Relaxed surfaces of C6H12O (Pc)

Miller indices refer to the conventional cell with roughly a = 12.0 Å, b = 6.4 Å, c = 8.1 Å, beta = 107.7°. A slab's termination, or an adsorbate's site, needn't be the most stable one. Unless it was free, the lattice is the bulk crystal's, which may come from another functional.

A (010) slab (48 C, 96 H and 8 O atoms), relaxed in r2SCAN+rVV10:
152
Lattice="7.9386 0 0 -3.6142 11.3127 0 0 0 27.102" pbc="T T F"
H 7.335 0.377 6.495
H 2.936 3.965 6.474
H 2.229 6.349 6.836
H 4.326 9.289 6.904
H 1.028 0.236 7.127
H 1.307 4.055 7.122
C -0.03 0.099 7.382
C 2.362 4.241 7.362
C 2.553 5.725 7.673
C 4.044 9.946 7.73
H 3.615 5.939 7.842
H 2.976 9.783 7.919
H -0.174 2.055 8.297
H 2.59 2.315 8.321
C 7.555 1.013 8.554
C 2.763 3.37 8.55
H 3.839 3.482 8.733
H 0.707 5.981 8.731
H 6.478 0.945 8.752
H -2.044 9.641 8.762
C 1.779 6.121 8.922
C 4.817 9.548 8.975
O 1.931 7.512 9.211
H 2.896 7.728 9.257
O 4.528 8.182 9.273
H 1.455 0.775 9.654
H 0.93 3.57 9.665
H 1.086 10.131 9.728
C 0.381 0.61 9.814
C 1.999 3.774 9.809
H 5.56 5.583 9.752
C 2.184 5.259 10.113
H 5.044 7.944 10.085
H 4.148 1.224 10.185
H 6.172 3.183 10.166
C 4.468 10.453 10.151
H 3.239 5.464 10.339
H -0.755 5.457 10.427
H -0.534 10.286 10.399
H 3.411 10.291 10.395
C 6.121 5.296 10.648
H 1.095 7.898 10.607
C 0.531 10.416 10.627
H 0.096 1.245 10.659
H 2.313 3.166 10.664
C 4.418 0.556 11.009
C 5.885 3.829 11.001
H 1.608 5.556 10.995
H -2.893 10.151 11.031
H 5.495 0.691 11.176
H 4.811 3.666 11.164
H -1.058 7.768 11.414
O 0.59 8.116 11.432
O -2.03 7.583 11.471
C 5.738 6.206 11.81
C 0.881 9.473 11.772
H -0.211 3.486 12.049
H 4.666 6.088 12.019
H 1.958 9.557 11.989
H 2.582 0.924 12.063
C 3.659 0.937 12.277
C 6.652 3.442 12.263
H 6.43 2.407 12.54
H 3.906 1.961 12.576
H 7.339 0.223 12.798
H 2.952 4.121 12.797
H -0.962 9.669 12.827
H -0.352 6.041 12.864
C 0.105 9.83 13.027
C -1.413 5.844 13.061
H 2.251 6.502 13.22
H 4.359 9.148 13.266
H 1.045 0.093 13.387
H 1.305 4.221 13.386
C 6.32 4.375 13.426
C 0.351 11.285 13.421
H 5.015 0.093 13.715
H 5.274 4.221 13.716
C 2.351 4.375 13.676
C 4.32 11.285 13.681
H 0.39 9.148 13.836
H -1.718 6.502 13.882
C 2.556 5.844 14.041
C 4.075 9.83 14.075
H 3.617 6.041 14.238
H 3.37 0.223 14.304
H -1.017 4.121 14.305
H 3.007 9.669 14.275
H -0.063 1.961 14.526
H 2.461 2.407 14.562
C 7.628 0.937 14.825
C 2.682 3.442 14.839
H 6.551 0.924 15.039
H 3.758 3.486 15.053
H 0.697 6.088 15.083
H -2.011 9.557 15.113
C 1.769 6.206 15.292
C 4.85 9.473 15.33
O 1.94 7.583 15.631
H 2.912 7.768 15.688
O 4.559 8.116 15.67
H 1.525 0.691 15.926
H 0.842 3.666 15.938
C 0.449 0.556 16.093
C 1.916 3.829 16.101
H 5.577 5.556 16.107
H 1.076 10.151 16.071
H 4.066 1.245 16.443
H 6.282 3.166 16.438
C 2.151 5.296 16.454
H 5.064 7.898 16.495
C 4.5 10.416 16.475
H 3.214 5.457 16.675
H -0.558 10.291 16.707
H 3.435 10.286 16.703
H -0.731 5.464 16.763
H 0.179 1.224 16.917
H 2.202 3.183 16.936
C 6.154 5.259 16.989
H 1.074 7.944 17.017
C 0.499 10.453 16.951
C 4.351 0.61 17.288
C 5.968 3.774 17.293
H 1.591 5.583 17.35
H 5.424 0.775 17.448
H 4.899 3.57 17.437
H -2.883 10.131 17.374
H -1.073 7.728 17.845
O 0.559 8.182 17.829
O -2.039 7.512 17.891
C 0.848 9.548 18.127
C 5.749 6.121 18.18
H 1.925 9.641 18.34
H 2.509 0.945 18.35
H -0.13 3.482 18.369
H 4.677 5.981 18.371
C 3.586 1.013 18.548
C 6.732 3.37 18.552
H 3.795 2.055 18.805
H 6.559 2.315 18.781
H -0.993 9.783 19.183
H -0.354 5.939 19.26
C -1.417 5.725 19.429
C 0.075 9.946 19.372
C 3.939 0.099 19.72
C 6.331 4.241 19.74
H 4.997 0.236 19.975
H 5.276 4.055 19.98
H 0.357 9.289 20.198
H -1.74 6.349 20.266
H 3.365 0.377 20.607
H -1.033 3.965 20.628

A (110) slab (48 C, 96 H and 8 O atoms), relaxed in r2SCAN+rVV10 with the first 91 atoms held:
152
Lattice="7.9386 0 0 -3.6142 12.9407 0 0 0 28.9773" pbc="T T F"
O 4.569 3.057 10.936
H 4.085 10.598 11.04
H 1.522 0.003 11.191
H 5.932 4.589 11.154
C 3.011 10.452 11.219
C 4.858 4.403 11.315
H 5.085 2.466 11.546
H 1.115 2.207 12.013
H -0.661 10.769 12.003
C 5.735 0.14 12.202
H 1.143 4.579 12.297
C 4.017 7.055 12.27
H 1.051 12.884 12.35
H 2.942 6.929 12.459
H 4.259 8.092 12.519
O 5.926 1.503 12.585
H 6.9 1.685 12.635
H -2.313 10.599 12.563
H -1.182 8.427 12.732
C 2.702 10.691 12.696
O 0.6 2.001 12.837
C 4.532 4.645 12.784
H -0.496 4.413 12.917
H 3.474 4.4 12.941
H 1.656 10.419 12.887
C -1.268 10.581 12.895
H 3.983 12.411 12.999
H 5.866 6.308 13.087
C 2.921 12.148 13.096
C 0.562 4.41 13.209
C 4.792 6.098 13.173
H 3.308 10.034 13.327
H 5.113 3.961 13.41
C -0.958 9.201 13.472
H -1.331 12.668 13.516
H 0.115 9.125 13.691
C 0.889 3.034 13.779
H 0.561 6.487 13.823
C -1.048 11.69 13.92
H 1.963 2.996 14.023
H 2.639 12.321 14.139
C 0.822 5.507 14.236
H 4.53 6.264 14.223
H 0.013 11.746 14.194
H 1.897 5.545 14.46
H 5.126 8.895 14.526
H 6.969 2.728 14.779
H 2.497 8.207 14.767
C -1.741 8.947 14.758
H 4.335 2.091 14.865
H -2.919 11.446 14.939
C 0.096 2.762 15.043
H -1.472 7.975 15.185
C -1.848 11.424 15.185
H -1.027 5.34 15.319
H 0.365 1.775 15.433
C 0.047 5.247 15.526
H 1.877 10.493 15.602
H 3.709 4.396 15.652
C 2.228 8.358 15.818
C -1.505 10.06 15.775
C 4.065 2.281 15.91
H 1.156 8.134 15.896
H 3 2.038 16.02
C 0.342 3.854 16.081
H 5.359 3.993 16.084
H -0.449 10.074 16.076
H 3.52 10.073 16.078
O -1.658 12.47 16.139
C 2.464 9.811 16.225
C 4.311 3.739 16.288
H 0.289 6.006 16.275
H -0.684 12.608 16.268
O 4.569 0.006 16.429
H 1.389 3.816 16.404
H 2.788 6.364 16.447
H 4.085 7.547 16.533
H 5.932 1.538 16.647
C 3.011 7.401 16.713
H -2.092 9.892 16.684
C 4.858 1.352 16.808
H -0.26 3.661 16.974
H 1.47 12.356 17.039
H -2.499 12.096 17.506
C 2.121 10.03 17.695
H 1.143 1.528 17.79
C 4.017 4.004 17.763
H 1.051 9.833 17.843
H 2.942 3.878 17.952
H 4.259 5.041 18.012
O 2.311 11.393 18.078
H 2.941 0.808 6.49
H 1.294 0.624 7.07
H -1.112 11.412 7.273
C 2.344 0.629 7.388
H 2.275 2.724 7.975
C -0.927 12.211 7.996
H 0.143 12.184 8.232
C 2.561 1.756 8.396
H 3.623 1.823 8.66
H -2.793 11.909 9.026
H 2.487 11.258 9.277
C -1.726 11.967 9.274
H 0.695 1.527 9.426
H 4.328 5.148 9.375
C 1.765 1.51 9.67
H -1.459 11.004 9.718
H 5.503 0.608 10.109
H 3.737 7.457 10.157
C 2.11 0.155 10.279
C 2.224 11.409 10.328
C 4.066 5.338 10.42
H 1.153 11.184 10.415
H 3.001 5.106 10.532
H 3.164 0.177 10.584
H 7.14 0.171 10.593
O 1.954 2.564 10.614
H 5.379 7.035 10.609
H 2.927 2.702 10.748
C 2.467 12.861 10.734
C 4.325 6.794 10.797
H 2.786 9.417 10.953
H 3.285 11.576 18.125
C 2.687 7.635 18.186
C 4.53 1.596 18.276
O -3.016 11.898 18.331
H 3.469 1.361 18.427
H 7.446 1.364 18.414
H 1.635 7.374 18.361
H 3.98 9.341 18.493
H 5.87 3.258 18.566
C 2.917 9.09 18.587
C 0.565 1.364 18.705
C 4.797 3.049 18.662
H 3.278 6.972 18.822
H 5.102 0.906 18.904
H 0.56 3.44 19.317
C -2.722 12.929 19.274
H -1.646 12.89 19.511
H 2.639 9.26 19.63
C 0.82 2.462 19.734
H 4.542 3.216 19.713
H 1.891 2.5 19.969
H 3.366 12.626 20.294
C -3.506 12.662 20.546
H 6.9 2.25 20.795
H -3.237 11.677 20.937
C 0.034 2.197 21.016
C 0.361 0.816 21.581
H 0.243 2.971 21.759
H 1.415 0.792 21.884
H 7.712 0.622 22.482

A (100) slab (24 C, 48 H and 4 O atoms), relaxed in r2SCAN+rVV10 with the first 28 atoms held:
76
Lattice="6.2837 0 0 0 7.9386 0 0 0 23.9363" pbc="T T F"
C 0.471 2.566 9.939
C 5.812 6.535 9.939
H 0.684 3.628 10.122
H 5.6 7.597 10.122
H 1.481 0.696 10.221
H 4.803 4.665 10.221
C 1.706 1.766 10.321
C 4.578 5.735 10.321
H 5.927 2.283 10.598
H 0.357 6.253 10.598
O 2.033 1.956 11.698
O 4.251 5.926 11.698
H 2.078 2.93 11.881
H 4.206 6.9 11.881
H 3.409 1.115 12.036
H 2.874 5.085 12.036
O 4.229 0.6 12.256
O 2.055 4.569 12.256
H 0.325 0.365 13.319
H 5.959 4.335 13.319
C 4.551 0.889 13.617
C 1.732 4.858 13.617
H 4.783 1.963 13.701
H 1.501 5.932 13.701
H 0.71 3 13.834
H 5.574 6.969 13.834
C 5.788 0.096 13.993
C 0.496 4.065 13.993
H 1.021 2.459 6.508
H 5.262 6.428 6.508
H 3.373 2.105 7.302
H 2.91 6.074 7.302
C 1.291 2.662 7.549
C 4.993 6.631 7.549
H 1.535 3.729 7.61
H 4.749 7.699 7.61
H 2.325 0.787 7.796
H 3.959 4.757 7.796
C 2.525 1.856 7.947
C 3.759 5.826 7.947
H 5.531 2.973 8.206
H 0.753 6.942 8.206
H 6.088 1.314 8.321
H 0.196 5.284 8.321
C 0.112 2.356 8.47
C 6.172 6.325 8.47
C 2.884 2.097 9.412
C 3.4 6.066 9.412
H 3.152 3.151 9.561
H 3.132 7.12 9.561
H 3.755 1.504 9.706
H 2.528 5.473 9.706
H 2.511 1.162 14.253
H 3.773 5.131 14.253
H 3.166 3.488 14.418
H 3.118 7.457 14.418
C 3.386 0.575 14.547
C 2.898 4.544 14.547
C 6.169 0.334 15.451
C 0.115 4.303 15.451
H 0.195 1.377 15.578
H 6.089 5.347 15.578
H 5.53 3.691 15.713
H 0.753 7.66 15.713
C 3.764 0.842 16.002
C 2.52 4.811 16.002
H 3.965 1.913 16.134
H 2.319 5.882 16.134
C 5.004 0.044 16.397
H 1.523 2.944 16.358
C 1.28 4.013 16.397
H 4.761 6.913 16.358
H 2.923 0.603 16.661
H 3.36 4.572 16.661
H 5.29 0.266 17.429
H 0.994 4.235 17.429

A (101) slab (48 C, 96 H and 8 O atoms), relaxed in r2SCAN+rVV10 with the first 88 atoms held:
152
Lattice="6.2837 0 0 0 16.1692 0 0 0 28.0858" pbc="T T F"
C 0.114 4.309 10.855
H 1.481 1.906 10.95
H 5.526 4.93 11.088
H 3.76 2.854 11.163
H 1.516 5.917 11.19
C 2.899 12.121 11.167
C 2.885 3.479 11.364
H 1.506 9.699 11.369
H 5.528 10.711 11.431
H 3.779 12.742 11.363
H 1.501 13.71 11.547
C 0.118 11.327 11.663
C 1.706 2.6 11.771
C 0.471 3.439 12.058
H 3.926 6.518 12.064
C 1.28 10.454 12.134
H 3.141 4.124 12.215
O 4.229 0.414 12.337
H 5.927 2.777 12.33
H 5.267 8.579 12.291
C 2.534 11.286 12.392
H 5.574 14.358 12.367
H 3.409 0.936 12.541
H 6.101 11.989 12.483
H 2.903 7.815 12.656
H 3.371 10.64 12.677
H 0.185 6.5 12.798
O 2.033 1.773 12.888
H 0.684 4.07 12.931
C 3.748 7.174 12.928
H 0.325 15.671 12.933
H 0.993 9.907 13.037
H 3.128 14.298 13.105
C 4.995 8.014 13.188
H 2.357 11.954 13.245
C 5.788 15.007 13.226
C 4.551 15.837 13.512
C 6.17 7.145 13.632
H 2.078 2.341 13.7
H 4.803 4.742 13.727
H 2.523 5.69 13.941
H 0.757 7.766 13.865
C 3.384 14.957 13.944
H 4.768 8.753 13.967
C 3.399 6.315 14.141
H 4.777 12.535 14.146
H 2.505 15.578 14.14
H 0.756 13.547 14.208
H 4.783 0.376 14.324
C 6.165 14.163 14.44
C 4.578 5.436 14.548
C 5.812 6.275 14.835
H 2.358 9.354 14.841
C 5.004 13.29 14.911
H 3.143 6.96 14.992
H 0.71 1.025 15.144
O 2.055 3.25 15.114
H 0.357 5.613 15.108
H 1.017 11.415 15.068
C 3.75 14.122 15.169
H 2.874 3.772 15.318
H 0.183 14.825 15.261
H 3.381 10.651 15.434
H 2.913 13.476 15.454
H 6.098 9.336 15.575
H 5.959 2.338 15.71
O 4.251 4.609 15.665
H 5.6 6.906 15.708
C 2.536 10.01 15.705
H 5.291 12.743 15.814
H 3.155 0.965 15.882
C 0.496 1.674 16.003
C 1.289 10.85 15.965
H 3.927 14.79 16.022
C 1.732 2.504 16.289
C 0.114 9.981 16.409
H 4.206 5.177 16.477
H 1.481 7.578 16.504
H 5.526 10.602 16.642
C 2.899 1.623 16.722
H 3.76 8.526 16.718
H 1.516 11.589 16.744
H 3.779 2.245 16.917
C 2.885 9.151 16.918
H 1.506 15.371 16.923
H 5.528 0.214 16.985
H 1.501 3.212 17.101
C 0.118 0.83 17.217
H 4.194 0.68 6.436
H 5.434 2.812 6.706
H 3.094 1.946 6.951
H 0.397 0.751 7.273
C 3.946 1.342 7.274
C 5.147 2.231 7.586
C 0.046 1.401 8.084
H 5.024 15.112 8.191
H 0.89 2.05 8.34
H 2.721 16.006 8.258
H 4.857 2.953 8.361
C 3.564 0.494 8.485
C 4.746 15.83 8.972
C 5.947 0.54 9.286
H 3.247 1.149 9.309
H 2.351 3.676 9.29
H 1.019 5.747 9.515
H 0.709 11.525 9.591
O 2.043 13.729 9.551
H 0.497 16.074 9.601
H 2.88 14.209 9.726
H 3.379 4.971 9.873
H 6.098 3.662 10.023
H 5.679 1.183 10.136
C 2.533 4.335 10.149
O 4.381 15.038 10.103
H 5.958 12.835 10.162
H 3.16 11.464 10.328
C 1.288 5.179 10.41
C 0.496 12.172 10.45
C 1.735 13.006 10.723
H 4.282 15.636 10.878
C 1.703 8.281 17.316
C 0.468 9.109 17.608
C 1.279 16.123 17.688
H 3.143 9.8 17.768
C 2.532 0.79 17.947
H 5.599 3.846 17.931
O 4.31 6.099 17.939
H 5.927 8.441 17.874
H 6.102 1.492 18.037
H 3.478 6.584 18.131
H 3.37 0.147 18.233
H 0.397 5.131 18.463
O 2.021 7.446 18.453
H 0.676 9.748 18.478
H 0.995 15.575 18.591
H 3.179 3.839 18.741
H 2.349 1.459 18.799
C 5.856 4.488 18.782
C 4.647 5.345 19.106
H 2.109 8.031 19.214
C 3.475 4.491 19.573
H 4.81 2.056 19.699
H 0.818 2.997 19.72
H 2.615 5.129 19.797
H 4.918 6.048 19.912
C 6.251 3.632 19.983
C 5.081 2.781 20.475
C 3.861 3.646 20.784
H 0.308 4.283 20.799
H 3.017 3.023 21.092
H 5.374 2.205 21.356
H 4.088 4.306 21.63

A (001) slab (48 C, 96 H and 8 O atoms), relaxed in r2SCAN+rVV10 with the first 71 atoms held:
152
Lattice="6.2837 0 0 0 11.876 0 0 0 27.9488" pbc="T T F"
H 4.803 7.491 10.93
H 0.185 9.48 10.931
H 3.155 3.145 11.068
H 1.506 1.1 11.164
C 3.748 10.015 11.361
H 2.903 10.708 11.421
C 0.496 3.716 11.507
O 2.055 5.524 11.458
H 5.267 11.555 11.456
H 5.959 4.439 11.559
H 2.523 8.23 11.562
H 5.528 1.966 11.692
H 2.874 5.89 11.882
C 4.578 7.722 11.98
C 3.399 8.689 12.032
C 6.17 9.66 11.97
C 4.995 10.636 11.984
C 2.899 3.335 12.118
C 1.732 4.315 12.148
C 1.28 1.409 12.193
C 0.118 2.402 12.185
H 0.757 10.1 12.467
H 3.779 3.792 12.582
O 4.251 6.468 12.581
H 0.357 7.616 12.558
C 5.812 8.329 12.626
H 0.993 0.504 12.736
H 3.371 1.32 12.76
C 2.534 2.024 12.81
H 4.768 10.925 13.019
H 3.143 8.86 13.085
H 6.101 2.603 13.22
H 1.501 4.562 13.197
H 4.206 6.59 13.565
H 5.6 8.478 13.693
H 2.357 2.216 13.877
H 2.358 11.047 14.072
H 5.574 4.751 14.225
H 1.481 8.699 14.711
H 6.098 10.688 14.712
H 3.128 4.353 14.849
H 4.777 2.308 14.945
C 2.536 11.223 15.142
H 3.381 0.04 15.202
H 1.017 0.887 15.237
O 4.229 6.732 15.239
C 5.788 4.924 15.288
H 0.325 5.647 15.34
H 3.76 9.438 15.343
H 0.756 3.174 15.473
H 3.409 7.098 15.663
C 1.706 8.93 15.761
C 2.885 9.897 15.813
C 0.114 10.868 15.751
C 1.289 11.844 15.765
C 3.384 4.542 15.899
C 4.551 5.523 15.929
C 5.004 2.617 15.974
C 6.165 3.61 15.966
H 5.526 11.308 16.248
H 5.927 8.824 16.339
H 2.505 5 16.363
O 2.033 7.676 16.362
C 0.471 9.537 16.407
H 5.291 1.712 16.517
H 2.913 2.528 16.541
C 3.75 3.232 16.591
H 1.516 0.257 16.8
H 3.141 10.068 16.866
H 0.183 3.811 17.001
H 4.783 5.77 16.978
H 2.193 8.547 6.387
H 5.628 2.341 6.673
H 1.334 6.19 7.093
H 5.953 8.199 7.097
H 3.166 1.958 7.249
H 4.808 11.778 7.346
C 2.403 8.734 7.446
H 3.251 9.426 7.476
H 3.626 6.945 7.636
H 0.898 10.284 7.569
C 5.828 2.499 7.739
O 4.304 4.32 7.694
H 0.368 3.214 7.812
H 0.781 0.736 7.929
H 3.455 4.651 8.054
C 1.588 6.45 8.127
C 2.769 7.416 8.123
C 6.281 8.396 8.125
C 1.176 9.368 8.096
C 3.412 2.132 8.304
C 5.016 0.192 8.384
C 6.185 1.175 8.408
C 4.585 3.108 8.363
H 5.423 8.846 8.634
H 2.528 2.591 8.76
O 1.936 5.214 8.753
H 5.825 6.361 8.758
C 0.371 7.074 8.793
H 2.917 0.114 8.926
H 5.285 11.151 8.916
C 3.758 0.812 8.988
H 1.432 9.664 9.124
H 3.057 7.603 9.169
H 4.805 3.31 9.43
H 0.183 1.363 9.452
H 2.022 5.375 9.718
H 0.618 7.246 9.851
H 3.928 0.997 10.059
H 3.923 9.84 10.292
H 0.706 3.545 10.445
H 2.085 7.809 17.333
H 0.689 9.687 17.475
H 3.928 3.427 17.659
H 3.978 0.345 17.854
H 0.728 5.986 18.038
H 0.22 11.845 18.453
H 4.823 9.842 18.613
H 1.512 3.554 18.742
H 3.155 5.598 18.692
C 3.82 0.567 18.917
H 5.352 2.088 18.925
H 2.983 1.27 18.959
C 0.494 6.153 19.097
H 5.953 6.871 19.134
O 2.042 7.973 19.105
H 5.529 4.401 19.244
H 2.582 10.679 19.195
C 6.243 0.206 19.49
C 5.083 1.196 19.496
H 2.857 8.316 19.524
C 4.626 10.172 19.639
C 3.46 11.15 19.646
C 2.887 5.776 19.741
C 1.274 3.846 19.773
C 0.107 4.833 19.761
C 1.715 6.749 19.769
H 0.851 0.652 19.938
H 3.759 6.231 20.221
H 0.415 10.059 20.161
C 5.885 10.788 20.22
H 0.987 2.933 20.301
O 4.287 8.956 20.341
H 3.358 3.759 20.359
C 2.517 4.457 20.414
H 4.887 1.527 20.525
H 3.203 11.376 20.692
H 6.069 5.024 20.793
H 1.464 6.974 20.819
H 4.122 9.195 21.26
H 5.706 11.006 21.283
H 2.326 4.635 21.48

A (10-1) slab (48 C, 96 H and 8 O atoms), relaxed in r2SCAN+rVV10 with the first 109 atoms held:
152
Lattice="6.2837 0 0 0 12.111 0 0 0 31.7264" pbc="T T F"
O 4.251 0.089 10.969
H 5.291 6.027 11.074
C 5.004 7.074 11.215
H 0.756 7.821 11.171
H 5.574 9.832 11.181
C 4.578 1.443 11.282
H 2.523 2.101 11.273
H 3.926 4.152 11.285
H 3.128 9.132 11.42
H 0.185 3.472 11.561
H 2.913 6.65 11.603
H 0.357 1 11.667
C 6.165 7.854 11.828
H 4.206 11.681 11.813
C 3.399 2.167 11.926
C 3.75 7.169 12.081
C 5.788 9.304 12.119
C 5.812 1.514 12.166
C 3.748 3.622 12.23
C 3.384 8.624 12.359
C 6.17 2.964 12.485
H 0.325 9.836 12.611
H 2.903 4.126 12.71
H 0.183 7.365 12.763
H 3.143 1.643 12.857
H 3.927 6.653 13.034
H 2.505 8.692 13.007
C 4.551 9.372 12.994
H 5.6 0.965 13.093
H 0.757 2.997 13.147
C 4.995 3.718 13.105
O 4.229 10.746 13.21
H 5.267 4.765 13.266
H 3.409 10.768 13.77
H 1.506 6.057 13.925
H 1.481 0.502 14.026
H 4.783 8.909 13.967
H 4.768 3.297 14.093
O 2.033 10.783 14.676
H 0.993 4.61 14.781
C 1.28 5.656 14.922
H 5.528 6.404 14.879
H 0.71 8.415 14.889
C 1.706 0.026 14.99
H 3.76 0.684 14.981
H 2.358 2.735 14.993
H 3.155 7.714 15.128
H 6.098 2.055 15.268
H 3.371 5.233 15.31
H 5.927 11.694 15.375
C 0.118 6.437 15.536
H 2.078 10.264 15.521
C 2.885 0.749 15.634
C 2.534 5.751 15.788
C 0.496 7.887 15.827
C 0.471 0.097 15.874
C 2.536 2.204 15.938
C 2.899 7.207 16.066
C 0.114 1.547 16.193
H 5.959 8.419 16.319
H 3.381 2.708 16.418
H 6.101 5.947 16.47
H 3.141 0.225 16.564
H 2.357 5.235 16.742
H 3.779 7.275 16.714
C 1.732 7.955 16.702
C 1.289 2.301 16.813
H 0.684 11.659 16.8
H 5.526 1.58 16.855
O 2.055 9.329 16.918
H 1.017 3.348 16.974
H 2.874 9.351 17.478
H 4.777 4.64 17.633
H 1.501 7.492 17.675
H 4.803 11.196 17.734
H 1.516 1.88 17.801
O 4.251 9.365 18.384
H 5.291 3.193 18.489
C 5.004 4.239 18.63
H 0.756 4.987 18.586
H 5.574 6.998 18.596
H 3.926 1.318 18.7
C 4.578 10.72 18.698
H 2.523 11.378 18.688
H 3.128 6.297 18.835
H 0.185 0.638 18.976
H 2.913 3.815 19.018
H 0.357 10.277 19.082
C 6.165 5.019 19.244
H 4.206 8.847 19.228
C 3.399 11.443 19.342
C 3.75 4.334 19.496
C 5.788 6.469 19.534
C 3.748 0.787 19.645
C 5.812 10.791 19.582
C 3.384 5.79 19.774
C 6.17 0.129 19.9
H 0.325 7.002 20.026
H 2.903 1.291 20.126
H 0.183 4.53 20.178
H 3.143 10.919 20.272
H 3.927 3.818 20.449
H 2.505 5.858 20.422
C 4.551 6.537 20.409
C 4.995 0.883 20.52
H 5.6 10.241 20.508
H 0.757 0.163 20.562
O 4.229 7.912 20.625
H 5.267 1.931 20.681
H 1.373 9.216 6.411
H 0.865 7.683 7.104
H 5.377 9.442 7.346
C 1.134 8.713 7.355
H 0.54 11.456 7.557
H 3.216 8.255 7.76
H 2.992 10.752 7.754
C 6.239 9.425 8.017
C 2.368 8.739 8.254
C 0.319 10.846 8.441
C 2.727 10.171 8.646
H 5.931 8.852 8.902
H 5.774 11.326 8.968
H 2.164 8.155 9.163
H 3.601 10.191 9.304
C 1.548 10.856 9.332
O 1.835 0.09 9.676
H 2.703 0.087 10.129
H 4.777 7.478 10.222
H 1.314 10.281 10.247
H 4.803 1.919 10.32
H 3.394 7.932 21.134
H 4.783 6.075 21.385
H 4.764 0.46 21.507
H 1.384 9.738 21.468
O 1.942 7.937 22.166
C 1.613 9.311 22.45
H 3.657 9.982 22.387
H 2.231 12.018 22.406
H 6.008 11.346 22.728
H 5.835 8.882 22.837
H 2.069 7.487 23.009
C 2.797 10.048 23.059
C 0.381 9.393 23.334
C 2.439 11.504 23.352
C 0.028 10.845 23.653
H 3.292 12.018 23.801
H 3.08 9.542 23.994
H 0.591 8.854 24.27
H 5.45 10.88 24.325
C 1.214 11.594 24.258
H 0.948 0.528 24.433
H 1.457 11.16 25.236
